Relaxed point defects in TlI2 (P21/c)

Each is one defect in a periodic cell, named by the atoms that it adds and removes. Nearby atoms may have rearranged, and its site needn't be the most stable one. Unless it was free, the lattice is the bulk crystal's, which may come from another functional.

One Tl vacancy (I32Tl15, charge -1), relaxed in r2SCAN+rVV10:
47
Lattice="9.1694 -7.9032 -0.0104 9.1694 7.9032 -0.0104 2.0882 0 13.8531" pbc="T T T"
I 9.738 -6.685 0.672
I 9.698 1.133 0.707
I 5.1 1.162 0.665
I 14.333 1.223 0.682
I 6.276 -4.077 2.107
I 10.815 -4.096 2.056
I 6.261 3.89 2.06
I 10.844 3.882 2.085
Tl 3.984 -1.631 2.773
Tl 13.107 -1.634 2.755
Tl 8.533 6.417 2.764
Tl 8.547 -1.77 2.867
Tl 3.893 2.324 4.122
Tl 8.532 2.339 4.129
Tl 13.189 2.324 4.163
I 1.629 -0.094 4.848
I 15.409 -0.112 4.845
I 6.232 -0.043 4.839
I 10.816 -0.07 4.855
I 7.369 -2.813 6.206
I 11.975 -2.78 6.236
I 7.328 5.184 6.202
I 11.948 5.222 6.202
I 8.42 -5.112 7.495
I 13.035 -5.092 7.58
I 8.415 2.873 7.572
I 12.985 2.897 7.589
I 18.76 0.061 8.946
I 9.633 0.022 8.988
I 14.199 0.02 8.98
I 5.013 0.055 8.962
Tl 7.323 -2.368 9.663
Tl 11.908 -2.358 9.725
Tl 16.482 -2.361 9.729
Tl 11.871 5.562 9.743
Tl 11.881 -6.288 11.03
Tl 7.317 1.574 11.019
Tl 11.895 1.562 11.039
Tl 16.475 1.599 10.985
I 9.58 -3.882 11.818
I 14.196 -3.935 11.773
I 9.598 3.941 11.77
I 14.172 4.008 11.788
I 10.794 6.813 13.137
I 6.152 -1.158 13.157
I 10.735 -1.163 13.198
I 15.376 -1.092 13.152

One I vacancy (I31Tl16, charge +1), relaxed in r2SCAN+rVV10:
47
Lattice="9.1694 -7.9032 -0.0104 9.1694 7.9032 -0.0104 2.0882 0 13.8531" pbc="T T T"
I 9.705 -6.758 0.552
I 14.332 1.27 0.643
I 9.671 1.137 0.682
I 5.174 1.2 0.719
I 6.239 3.85 2.045
I 6.27 -4.078 2.06
I 10.863 -4.079 2.052
I 10.791 3.907 2.072
Tl 8.604 -1.661 2.74
Tl 13.104 -1.584 2.706
Tl 8.488 6.36 2.68
Tl 3.902 -1.674 2.764
Tl 3.901 2.313 4.105
Tl 13.08 2.315 4.134
Tl 8.579 2.348 4.156
Tl 8.537 -5.506 4.309
I 1.58 -0.078 4.831
I 10.811 -0.101 4.826
I 15.398 -0.055 4.821
I 6.241 -0.174 4.923
I 11.963 -2.869 6.203
I 7.279 -2.579 6.249
I 11.939 5.114 6.247
I 7.364 5.151 6.262
I 13.029 -5.171 7.57
I 8.407 2.83 7.607
I 13.007 2.829 7.597
I 8.374 -4.891 7.734
I 9.64 0.06 8.913
I 14.188 0.096 8.913
I 5.05 0.078 8.972
Tl 11.88 -2.329 9.663
Tl 16.382 -2.395 9.811
Tl 12.081 5.448 9.821
Tl 7.366 -2.277 9.855
Tl 16.495 1.635 10.927
Tl 11.928 -6.215 10.988
Tl 7.377 1.52 11.045
Tl 11.876 1.512 11.05
I 14.206 -3.976 11.726
I 9.6 4.002 11.741
I 9.622 -3.876 11.835
I 14.249 3.848 11.798
I 10.718 6.764 13.032
I 15.334 -0.998 13.122
I 10.737 -1.176 13.171
I 6.232 -1.121 13.228

One I vacancy (I31Tl16, charge -1), relaxed in r2SCAN+rVV10:
47
Lattice="9.1694 -7.9032 -0.0104 9.1694 7.9032 -0.0104 2.0882 0 13.8531" pbc="T T T"
I 5.088 1.028 0.68
I 9.727 1.137 0.679
I 14.324 1.083 0.741
I 10.724 -4.057 1.962
I 6.343 -4.059 2.116
I 6.162 3.837 2.1
I 10.846 3.902 2.073
Tl 8.436 6.384 2.21
Tl 12.986 -1.674 2.8
Tl 8.579 -1.598 2.79
Tl 4.038 -1.704 2.886
Tl 3.766 2.256 3.975
Tl 8.626 -5.488 4.206
Tl 13.147 2.315 4.186
Tl 8.542 2.448 4.156
I 1.509 -0.231 4.64
I 15.488 -0.114 4.799
I 6.256 -0.009 4.873
I 10.801 0.015 4.882
I 12.019 -2.863 6.175
I 7.354 5.197 6.243
I 7.402 -2.711 6.259
I 11.926 5.06 6.32
I 13.059 -5.222 7.456
I 8.46 -5.022 7.638
I 8.35 2.874 7.637
I 13.061 2.825 7.684
I 18.842 0.114 8.849
I 4.882 0.015 8.875
I 9.567 -0.032 9.018
I 14.278 0.066 8.985
Tl 11.916 -2.354 9.638
Tl 7.192 -2.363 9.746
Tl 16.658 -2.336 9.804
Tl 11.731 5.657 10.266
Tl 11.869 -6.098 10.894
Tl 7.23 1.497 11.017
Tl 11.834 1.587 10.986
Tl 16.637 1.49 11.11
I 9.539 -3.815 11.815
I 14.247 -3.823 11.777
I 9.502 3.77 11.84
I 14.235 3.857 11.851
I 11.118 7.501 13.026
I 6.215 -1.338 13.219
I 10.754 -1.153 13.16
I 15.376 -1.211 13.183

One interstitial Tl atom (I32Tl17, charge +1), relaxed in r2SCAN+rVV10:
49
Lattice="9.1694 -7.9032 -0.0104 9.1694 7.9032 -0.0104 2.0882 0 13.8531" pbc="T T T"
Tl 13.651 -4.028 -0.009
I 9.682 -6.759 0.657
I 9.688 1.145 0.698
I 14.299 1.43 0.667
I 5.374 0.662 0.852
I 10.808 -3.877 1.9
I 6.294 -4.093 2.054
I 10.832 3.891 2.087
I 6.464 3.869 2.622
Tl 8.447 -1.475 2.729
Tl 13.29 -1.473 2.826
Tl 8.619 6.377 2.876
Tl 3.942 -1.687 3.07
Tl 3.854 2.186 3.905
Tl 8.699 -5.5 4.15
Tl 13.062 2.355 4.198
Tl 8.807 2.439 4.493
I 10.857 -0.187 4.769
I 6.333 0.042 4.95
I 15.467 0.068 4.911
I 1.632 -0.084 4.985
I 12.063 -3.007 5.965
I 7.412 -2.667 6.216
I 11.927 5.03 6.344
I 7.349 5.323 6.441
I 13.046 -5.302 7.351
I 8.496 -4.976 7.548
I 13.005 2.716 7.671
I 8.332 3.022 7.831
I 4.908 -0.052 8.928
I 18.79 0.135 8.899
I 14.054 0.006 8.951
I 9.482 0.202 9.052
Tl 11.552 -2.413 9.285
Tl 7.301 -2.349 9.7
Tl 11.68 5.529 9.751
Tl 16.551 -2.163 9.87
Tl 16.47 1.709 10.822
Tl 7.068 1.481 10.995
Tl 11.81 -6.384 11.051
I 13.922 -3.824 11.11
Tl 11.853 1.556 11.063
I 9.612 -3.877 11.759
I 14.085 4.087 11.831
I 9.496 3.925 11.982
I 15.162 -0.74 13
I 10.826 -1.146 13.095
I 6.151 -1.466 13.203
I 10.682 6.714 13.249

One interstitial Tl atom (I32Tl17, charge +3), loosely relaxed in r2SCAN+rVV10:
49
Lattice="9.1694 -7.9032 -0.0104 9.1694 7.9032 -0.0104 2.0882 0 13.8531" pbc="T T T"
Tl 12.765 -4.839 0.49
I 9.946 -7.045 0.63
I 5.51 0.568 0.648
I 9.869 1.082 0.707
I 14.429 1.368 0.706
I 6.144 -3.987 2.063
I 10.676 3.88 2.092
I 5.977 4.067 2.123
I 10.629 -3.872 2.396
Tl 8.276 -1.408 2.744
Tl 12.851 -1.304 2.674
Tl 8.42 6.306 2.714
Tl 3.679 -1.613 2.786
Tl 8.291 -5.778 4.067
Tl 12.946 2.306 4.145
Tl 8.396 2.347 4.213
Tl 3.807 2.261 4.415
I 15.219 -0.212 4.897
I 1.454 -0.091 4.874
I 6.051 -0.106 4.903
I 10.598 -0.087 4.921
I 7.28 -2.823 6.116
I 11.865 5.078 6.169
I 11.884 -2.768 6.336
I 7.268 5.139 6.275
I 8.395 -5.122 7.417
I 8.428 2.897 7.649
I 13.017 2.858 7.571
I 13.029 -5.04 7.681
I 9.753 -0.014 8.92
I 18.742 0.035 8.894
I 5.151 0.116 9.002
I 14.236 0.303 9.027
Tl 7.405 -2.415 9.526
Tl 11.956 5.662 9.548
Tl 16.401 -2.135 9.625
Tl 12.046 -2.206 9.74
Tl 11.845 -6.41 11.021
Tl 7.517 1.326 11.023
Tl 16.659 1.689 11.044
Tl 11.817 1.617 11.057
I 14.365 -4.067 11.554
I 9.776 -3.853 11.66
I 14.143 3.997 11.783
I 9.496 4.163 11.779
I 6.236 -1.612 13.044
I 10.817 6.504 13.049
I 11.064 -1.241 13.141
I 15.549 -0.933 13.09

One interstitial Tl atom (I32Tl17, charge +2, atomic moments summing to 0.7 μB), relaxed in r2SCAN+rVV10:
49
Lattice="9.1694 -7.9032 -0.0104 9.1694 7.9032 -0.0104 2.0882 0 13.8531" pbc="T T T"
Tl 3.545 2.964 0.476
I 9.82 -6.975 0.635
I 5.659 0.458 0.691
I 9.884 1.041 0.697
I 14.388 1.275 0.715
I 6.092 -4.024 2.08
I 10.647 3.863 2.094
I 6.028 4.008 2.218
I 10.5 -3.825 2.462
Tl 8.207 -1.402 2.746
Tl 8.373 6.326 2.739
Tl 3.698 -1.609 2.823
Tl 12.856 -1.389 2.758
Tl 8.249 -5.728 4.114
Tl 12.9 2.276 4.144
Tl 8.342 2.34 4.22
Tl 3.752 2.303 4.356
I 15.194 -0.179 4.917
I 1.437 -0.077 4.882
I 6.001 -0.073 4.937
I 10.563 -0.117 4.948
I 7.272 -2.808 6.144
I 11.852 5.095 6.182
I 11.852 -2.726 6.305
I 7.266 5.15 6.282
I 8.402 -5.089 7.456
I 12.999 -5.017 7.613
I 8.417 2.905 7.648
I 13.01 2.853 7.564
I 9.729 0.096 8.938
I 18.837 0.13 8.852
I 5.178 0.099 8.974
I 14.277 0.281 9.009
Tl 7.459 -2.367 9.547
Tl 16.549 -2.118 9.62
Tl 11.971 5.668 9.557
Tl 12.007 -2.175 9.683
Tl 11.928 -6.385 10.972
Tl 7.472 1.393 11.007
Tl 11.872 1.597 11.076
Tl 16.675 1.636 11.055
I 14.335 -3.96 11.361
I 9.793 -3.896 11.655
I 14.209 4.006 11.69
I 9.583 4.112 11.77
I 6.356 -1.633 13.04
I 11.114 -1.298 13.123
I 15.538 -1.044 13.128
I 10.817 6.526 13.057

One interstitial I atom (I33Tl16, charge +1), loosely relaxed in r2SCAN+rVV10:
49
Lattice="9.1694 -7.9032 -0.0104 9.1694 7.9032 -0.0104 2.0882 0 13.8531" pbc="T T T"
I 14.397 1.278 0.489
I 9.719 -6.851 0.585
I 9.944 0.84 0.655
I 5.619 0.25 0.865
I 7.192 3.569 1.51
I 13.595 -4.09 1.6
I 6.166 -4.03 2.127
I 10.743 3.866 2.075
I 10.543 -3.884 2.154
Tl 12.499 -0.983 2.488
Tl 8.534 6.431 2.735
Tl 8.18 -1.426 2.854
Tl 3.83 -1.673 3.055
Tl 8.312 -5.669 4.122
Tl 12.977 2.352 4.162
Tl 8.562 2.328 4.365
I 15.147 -0.217 4.63
Tl 3.677 2.285 4.554
I 1.459 -0.078 4.949
I 10.613 -0.107 5.114
I 6.076 0.033 5.065
I 7.204 5.08 6.155
I 7.291 -2.812 6.269
I 11.803 5.012 6.268
I 11.838 -2.701 6.373
I 8.424 -5.138 7.52
I 12.959 2.739 7.601
I 8.269 2.878 7.675
I 13.007 -4.941 7.761
I 14.21 0.124 8.823
I 18.832 0.118 8.883
I 9.521 0.195 9.131
I 5.241 0.222 9.169
Tl 16.487 -2.277 9.623
Tl 12.066 5.753 9.577
Tl 7.347 -2.309 9.679
Tl 11.916 -2.218 9.772
Tl 16.525 1.66 10.807
Tl 11.943 -6.258 11.009
Tl 11.908 1.492 11.056
Tl 7.355 1.563 11.487
I 9.734 4.116 11.463
I 14.249 -3.851 11.675
I 14.09 3.948 11.738
I 9.65 -3.905 11.786
I 15.498 -0.988 12.893
I 10.83 6.688 13.001
I 10.988 -1.46 13.133
I 6.287 -1.739 13.187

One interstitial I atom (I33Tl16, charge +3), loosely relaxed in r2SCAN+rVV10:
49
Lattice="9.1694 -7.9032 -0.0104 9.1694 7.9032 -0.0104 2.0882 0 13.8531" pbc="T T T"
I 1.508 0.43 0.287
I 9.62 1.339 0.492
I 13.733 0.472 0.907
I 5.337 0.805 0.898
I 8.427 -5.793 1.046
I 6.298 -4.002 1.94
I 10.745 4.035 2.022
I 6.084 4.363 2.113
I 11.157 -3.403 2.208
Tl 8.349 -1.284 2.613
Tl 8.554 6.61 2.715
Tl 3.992 -1.62 3.116
Tl 13.191 -1.539 3.131
Tl 8.48 2.434 3.874
Tl 13.032 2.445 3.958
Tl 4.097 2.372 4.158
Tl 8.958 -5.126 4.428
I 10.929 -0.034 4.609
I 1.704 0.109 4.772
I 15.189 -0.134 4.859
I 6.278 -0.031 5.124
I 7.532 4.926 6.091
I 12 5.002 6.184
I 11.981 -3 6.316
I 7.286 -2.655 6.349
I 8.659 2.713 7.508
I 13.143 2.736 7.507
I 13.066 -5.257 7.728
I 8.251 -5.022 7.7
I 18.599 -0.243 8.915
I 9.749 0.15 8.897
I 14.318 0.321 9.074
I 5 0.157 9.201
Tl 16.2 -2.515 9.393
Tl 11.88 5.5 9.514
Tl 7.372 -2.259 9.692
Tl 12.026 -2.22 9.714
Tl 11.489 -6.42 10.864
Tl 11.899 1.832 10.906
Tl 7.482 1.331 11.27
Tl 16.701 1.387 11.326
I 9.617 -3.727 11.577
I 14.098 -4.236 11.775
I 9.323 4.143 11.794
I 14.447 3.984 11.869
I 10.945 6.274 12.91
I 14.958 -1.743 12.984
I 10.736 -0.987 12.977
I 6.454 -1.537 13.256

One interstitial I atom (I33Tl16, charge -1), relaxed in r2SCAN+rVV10:
49
Lattice="9.1694 -7.9032 -0.0104 9.1694 7.9032 -0.0104 2.0882 0 13.8531" pbc="T T T"
I 5.556 0.37 0.545
I 9.902 1.129 0.621
I 14.349 1.108 0.693
I 2.478 1.105 0.832
I 8.951 -6.099 1.048
I 10.809 3.821 2.036
Tl 8.443 6.386 2.092
I 10.897 -3.137 2.24
I 6.157 3.819 2.195
I 6.423 -3.965 2.347
Tl 8.341 -1.203 2.789
Tl 3.995 -1.703 2.946
Tl 13.445 -1.441 3.045
Tl 3.714 2.388 4.015
Tl 13.177 2.194 4.08
Tl 9.07 -5.164 4.261
Tl 8.446 2.485 4.28
I 1.536 -0.332 4.745
I 15.873 0.161 4.9
I 6.02 0.183 4.954
I 10.759 -0.013 5.06
I 11.936 4.954 6.151
I 7.35 -2.749 6.276
I 11.948 -2.655 6.254
I 7.411 5.355 6.318
I 12.975 -5.048 7.519
I 13.134 2.723 7.537
I 8.499 -5.043 7.634
I 8.251 2.971 7.714
I 18.949 0.346 8.815
I 4.672 -0.317 8.929
I 9.437 -0.062 9.03
I 14.397 -0.045 8.968
Tl 7.181 -2.423 9.644
Tl 11.951 -2.356 9.691
Tl 11.506 5.265 9.735
Tl 16.91 -2.299 10.088
Tl 11.784 1.371 10.841
Tl 6.98 1.305 11.028
Tl 16.69 1.455 11.083
Tl 12.041 -6.4 11.174
I 9.676 -3.95 11.658
I 14.325 -3.755 11.796
I 14.041 3.774 11.754
I 9.372 3.244 11.871
I 10.617 6.787 12.481
I 6.317 -1.956 13.071
I 11.005 -1.19 13.082
I 15.392 -1.238 13.206

One interstitial I atom (I33Tl16, charge +2, atomic moments summing to 0.7 μB), relaxed in r2SCAN+rVV10:
49
Lattice="9.1694 -7.9032 -0.0104 9.1694 7.9032 -0.0104 2.0882 0 13.8531" pbc="T T T"
I 1.451 0.349 0.286
I 9.606 1.315 0.616
I 13.744 0.73 0.745
I 5.298 0.932 0.823
I 8.339 -5.945 1.074
I 6.281 -4.043 2.008
I 6.247 3.955 2.038
I 10.812 3.991 2.011
I 11.077 -3.67 2.208
Tl 8.465 6.431 2.655
Tl 8.524 -1.471 2.752
Tl 4.053 -1.644 3.039
Tl 13.312 -1.651 3.097
Tl 13.022 2.272 3.962
Tl 8.581 2.387 4.045
Tl 4.035 2.378 4.226
Tl 8.817 -5.307 4.42
I 1.677 0.019 4.626
I 10.863 -0.091 4.804
I 15.499 0.103 4.823
I 6.28 -0.017 5.065
I 12.008 4.983 6.105
I 7.481 5.12 6.116
I 7.334 -2.662 6.341
I 11.98 -2.801 6.358
I 13.126 2.715 7.48
I 8.545 2.861 7.538
I 13.04 -5.079 7.723
I 8.323 -5 7.729
I 18.662 -0.136 8.906
I 9.697 0.246 8.941
I 14.257 0.266 8.969
I 4.999 0.141 9.127
Tl 16.215 -2.402 9.46
Tl 11.925 5.529 9.45
Tl 7.39 -2.22 9.716
Tl 11.919 -2.188 9.792
Tl 11.596 -6.363 10.874
Tl 11.961 1.747 11.018
Tl 7.333 1.399 11.179
Tl 16.603 1.497 11.244
I 9.595 -3.762 11.668
I 14.371 4.023 11.727
I 9.349 4.082 11.698
I 14.091 -4.122 11.789
I 10.923 6.191 12.867
I 14.985 -1.586 13.069
I 10.71 -1.006 13.109
I 6.468 -1.412 13.247

Tl in place of one I atom (I31Tl17, charge +2), relaxed in r2SCAN+rVV10:
48
Lattice="9.1694 -7.9032 -0.0104 9.1694 7.9032 -0.0104 2.0882 0 13.8531" pbc="T T T"
I 9.723 -6.744 0.519
I 5.191 1.109 0.7
I 14.256 1.236 0.665
I 9.672 1.136 0.759
I 6.153 -4.058 2.028
I 10.842 -4.082 1.964
I 6.269 3.848 2.058
I 10.702 3.905 2.174
Tl 8.514 -1.658 2.711
Tl 13.112 -1.604 2.737
Tl 8.388 6.369 2.657
Tl 3.85 -1.683 2.761
Tl 3.912 2.345 3.956
Tl 8.452 -5.406 4.202
Tl 13.026 2.304 4.162
Tl 8.507 2.402 4.287
I 1.529 0.038 4.697
I 10.743 -0.162 4.86
I 15.391 -0.013 4.853
I 6.203 -0.238 5.021
I 11.846 -2.808 6.131
I 7.288 -2.626 6.268
I 11.922 4.969 6.313
I 7.394 5.298 6.383
I 12.931 -5.111 7.481
I 8.424 -5.004 7.738
I 13.059 2.69 7.69
I 8.39 2.974 7.75
Tl 1.481 0.138 7.885
I 14.245 0.152 8.915
I 4.856 -0.073 8.981
I 9.605 0.127 8.962
Tl 11.835 -2.283 9.607
Tl 7.37 -2.284 9.812
Tl 16.578 -2.304 10.048
Tl 12.027 5.255 10.013
Tl 11.9 -6.172 11.042
Tl 7.233 1.508 11.017
Tl 16.6 1.613 11.008
Tl 11.893 1.484 11.134
I 14.173 -3.909 11.606
I 9.641 -3.849 11.817
I 14.321 3.833 11.843
I 9.54 3.861 11.91
I 15.253 -1.026 13.149
I 10.709 6.753 13.05
I 6.258 -1.2 13.219
I 10.774 -1.149 13.19

I in place of one Tl atom (I33Tl15, charge +2), loosely relaxed in r2SCAN+rVV10:
48
Lattice="9.1694 -7.9032 -0.0104 9.1694 7.9032 -0.0104 2.0882 0 13.8531" pbc="T T T"
I 9.948 -7.126 0.187
I 14.342 0.856 0.728
I 9.7 1.207 0.706
I 5.165 0.896 0.808
I 10.736 4.104 1.927
I 6.146 3.896 2.097
I 10.588 -4.194 2.293
I 6.482 -4.067 2.274
Tl 8.35 6.346 2.4
Tl 13.112 -1.592 2.921
Tl 4.011 -1.611 3.019
Tl 8.542 -1.384 2.977
I 8.501 -5.858 3.608
Tl 12.889 2.411 3.915
Tl 8.561 2.472 4.074
Tl 4.036 2.368 4.233
I 1.293 0.183 4.837
I 15.63 0.383 4.906
I 6.254 0.021 5.01
I 10.847 -0.005 5.04
I 11.882 5.022 6.07
I 7.528 5.032 6.217
I 7.47 -2.723 6.329
I 12.121 -2.661 6.327
I 13.12 2.761 7.516
I 8.523 -5.007 7.629
I 13.204 -4.969 7.639
I 8.51 2.716 7.646
I 14.204 0.331 8.83
I 18.715 -0.012 8.892
I 5.042 0.05 8.993
I 9.564 0.221 9.038
Tl 11.928 5.557 9.523
Tl 16.351 -2.28 9.589
Tl 7.328 -2.351 9.742
Tl 11.84 -2.258 9.822
Tl 11.8 -6.208 10.754
Tl 7.151 1.483 11.238
Tl 16.626 1.621 11.163
Tl 11.891 1.678 11.159
I 9.429 4.004 11.605
I 14.252 3.976 11.768
I 14.081 -3.871 11.891
I 9.631 -3.83 11.891
I 10.756 6.466 12.827
I 15.253 -1.375 13.185
I 6.305 -1.445 13.302
I 10.789 -1.146 13.256

I in place of one Tl atom (I33Tl15, charge +1, atomic moments summing to 0.7 μB), loosely relaxed in r2SCAN+rVV10:
48
Lattice="9.1694 -7.9032 -0.0104 9.1694 7.9032 -0.0104 2.0882 0 13.8531" pbc="T T T"
I 9.941 -7.067 0.231
I 5.182 1.076 0.677
I 14.272 1.068 0.712
I 9.684 1.178 0.698
I 6.051 -3.822 2.006
I 10.731 4.06 2.033
I 6.117 3.881 2.191
I 10.503 -4.19 2.306
Tl 8.429 6.401 2.553
Tl 3.847 -1.455 2.798
Tl 8.367 -1.534 2.919
Tl 13.174 -1.508 2.925
I 8.461 -5.826 3.718
Tl 13.003 2.52 4.044
Tl 8.506 2.364 4.059
Tl 3.849 2.245 4.253
I 10.835 -0.044 4.925
I 15.585 0.361 4.941
I 1.498 -0.226 4.997
I 6.167 -0.027 4.957
I 7.547 4.985 6.214
I 11.943 5.127 6.196
I 7.41 -2.783 6.303
I 12.086 -2.6 6.265
I 8.503 -5.041 7.633
I 13.187 -4.908 7.592
I 8.564 2.674 7.62
I 13.092 2.804 7.614
I 18.734 -0.033 8.928
I 14.283 0.106 8.948
I 5.05 0.046 8.971
I 9.644 0.187 8.97
Tl 16.437 -2.368 9.627
Tl 7.357 -2.35 9.719
Tl 11.989 5.536 9.659
Tl 11.907 -2.295 9.799
Tl 11.843 -6.203 10.75
Tl 7.19 1.548 11.068
Tl 12.007 1.622 11.111
Tl 16.622 1.584 11.087
I 9.539 3.929 11.721
I 14.3 3.978 11.796
I 14.143 -3.867 11.877
I 9.644 -3.842 11.88
I 10.787 6.47 12.898
I 6.318 -1.252 13.152
I 10.784 -1.171 13.235
I 15.314 -1.249 13.229

Pb in place of one Tl atom (I32PbTl15, charge +1), loosely relaxed in r2SCAN+rVV10:
48
Lattice="9.1694 -7.9032 -0.0104 9.1694 7.9032 -0.0104 2.0882 0 13.8531" pbc="T T T"
I 9.679 1.257 0.565
I 9.495 -6.769 0.718
I 14.162 1.033 0.7
I 5.057 1.079 0.775
I 10.826 3.886 1.905
I 6.258 3.851 2.017
I 6.358 -4.08 2.13
I 10.707 -3.989 2.303
Tl 8.434 -1.429 2.665
Tl 8.542 6.152 2.791
Tl 13.163 -1.665 2.89
Tl 3.97 -1.663 2.953
Tl 13.008 2.32 4.024
Pb 8.5 -5.6 4.076
Tl 8.553 2.318 4.068
Tl 4.048 2.389 4.245
I 1.583 0.144 4.699
I 15.508 0.119 4.745
I 6.229 -0.059 4.943
I 10.799 -0.114 4.867
I 7.507 -2.854 6.088
I 7.508 5.011 6.227
I 11.997 5.006 6.207
I 12.049 -2.678 6.333
I 8.564 -5.168 7.474
I 8.5 2.695 7.623
I 13.152 2.726 7.553
I 13.103 -4.971 7.705
I 9.551 0.094 8.907
I 18.816 0.076 8.923
I 14.27 0.238 8.896
I 5.088 0.11 9.084
Tl 7.237 -2.467 9.504
Tl 16.42 -2.332 9.641
Tl 11.957 5.618 9.641
Tl 11.944 -2.237 9.797
Tl 11.858 1.733 10.971
Tl 11.875 -6.304 11.068
Tl 7.368 1.53 11.211
Tl 16.608 1.536 11.182
I 9.577 -3.849 11.64
I 14.236 3.987 11.719
I 9.539 4.148 11.758
I 14.161 -3.926 11.887
I 10.706 -1.058 13.079
I 15.21 -1.281 13.208
I 6.147 -1.218 13.242
I 10.6 6.741 13.153

Pb in place of one Tl atom (I32PbTl15, atomic moments summing to 0.7 μB), relaxed in r2SCAN+rVV10:
48
Lattice="9.1694 -7.9032 -0.0104 9.1694 7.9032 -0.0104 2.0882 0 13.8531" pbc="T T T"
I 9.729 1.304 0.599
I 9.549 -6.753 0.66
I 14.233 1.047 0.656
I 5.034 1.089 0.806
I 10.877 4.037 1.884
I 6.205 3.966 2.027
I 6.295 -4.21 2.075
I 10.46 -3.9 2.265
Tl 13.045 -1.613 2.83
Tl 8.226 -1.315 2.803
Tl 8.539 6.331 2.813
Tl 4.091 -1.531 3.092
Tl 12.926 2.341 3.991
Tl 8.529 2.486 4.019
Tl 3.877 2.591 4.194
Pb 8.391 -5.496 4.321
I 1.636 0.105 4.8
I 15.398 0.081 4.797
I 10.692 -0.105 4.864
I 6.133 0.437 4.952
I 7.425 -2.885 5.729
I 12.076 5.029 6.241
I 7.492 5.039 6.254
I 11.929 -2.636 6.391
I 13.24 2.734 7.53
I 8.676 -5.399 7.645
I 8.553 2.737 7.615
I 13.042 -4.929 7.726
I 9.602 0.075 8.913
I 14.376 0.182 8.889
I 18.868 -0.404 8.994
I 5.029 0.08 9.085
Tl 7.303 -2.542 9.225
Tl 16.413 -2.543 9.756
Tl 12.082 5.44 9.76
Tl 12.085 -2.239 9.924
Tl 11.765 -6.318 10.953
Tl 16.753 1.47 11.016
Tl 11.973 1.675 10.953
Tl 7.353 1.418 11.179
I 9.57 -3.721 11.6
I 14.461 3.914 11.738
I 9.62 4.002 11.796
I 14.141 -4.096 11.946
I 10.71 -0.982 13.113
I 10.698 6.723 13.144
I 15.241 -1.24 13.164
I 6.204 -1.252 13.279

Pb in place of one Tl atom (I32PbTl15, charge -1), relaxed in r2SCAN+rVV10:
48
Lattice="9.1694 -7.9032 -0.0104 9.1694 7.9032 -0.0104 2.0882 0 13.8531" pbc="T T T"
I 14.245 1.076 0.412
I 9.882 1.236 0.442
I 9.483 -6.849 0.851
I 5.183 1.125 0.963
I 11.157 3.511 1.93
I 6.239 -4.03 2.126
I 6.649 4.111 2.08
I 10.794 -3.76 2.169
Tl 8.41 -1.328 2.503
Tl 13.405 -1.475 2.712
Tl 3.882 -1.594 3.283
Tl 9.127 6.136 3.254
Pb 8.63 -5.406 3.848
Tl 4.361 2.726 4.15
Tl 8.861 2.481 4.253
I 15.804 0.095 4.595
I 10.947 -0.101 4.739
I 1.829 0.673 4.789
Tl 13.264 2.466 4.756
I 6.282 0.033 4.925
I 11.118 4.799 5.776
I 7.696 -2.771 5.995
I 11.96 -2.82 6.242
I 7.078 4.834 6.346
I 8.676 -5.1 7.383
I 12.947 -5.075 7.702
I 8.203 2.567 7.728
I 13.894 3.242 8.11
I 13.968 -0.562 8.906
I 9.512 0.103 8.965
I 18.523 0.132 8.967
I 4.915 0.14 9.248
Tl 11.754 5.508 9.153
Tl 7.02 -2.486 9.492
Tl 11.589 -2.598 9.795
Tl 16.411 -2.48 9.777
Tl 12.123 1.621 10.604
Tl 15.936 1.711 10.636
Tl 11.544 -6.392 11.224
Tl 7.319 1.528 11.372
I 9.171 -4.091 11.723
I 9.761 4.044 11.844
I 14.038 -4.005 11.853
I 13.992 4.461 11.883
I 10.68 -0.983 12.887
I 15.271 -1.276 13.054
I 10.621 6.583 13.301
I 6.057 -1.123 13.436
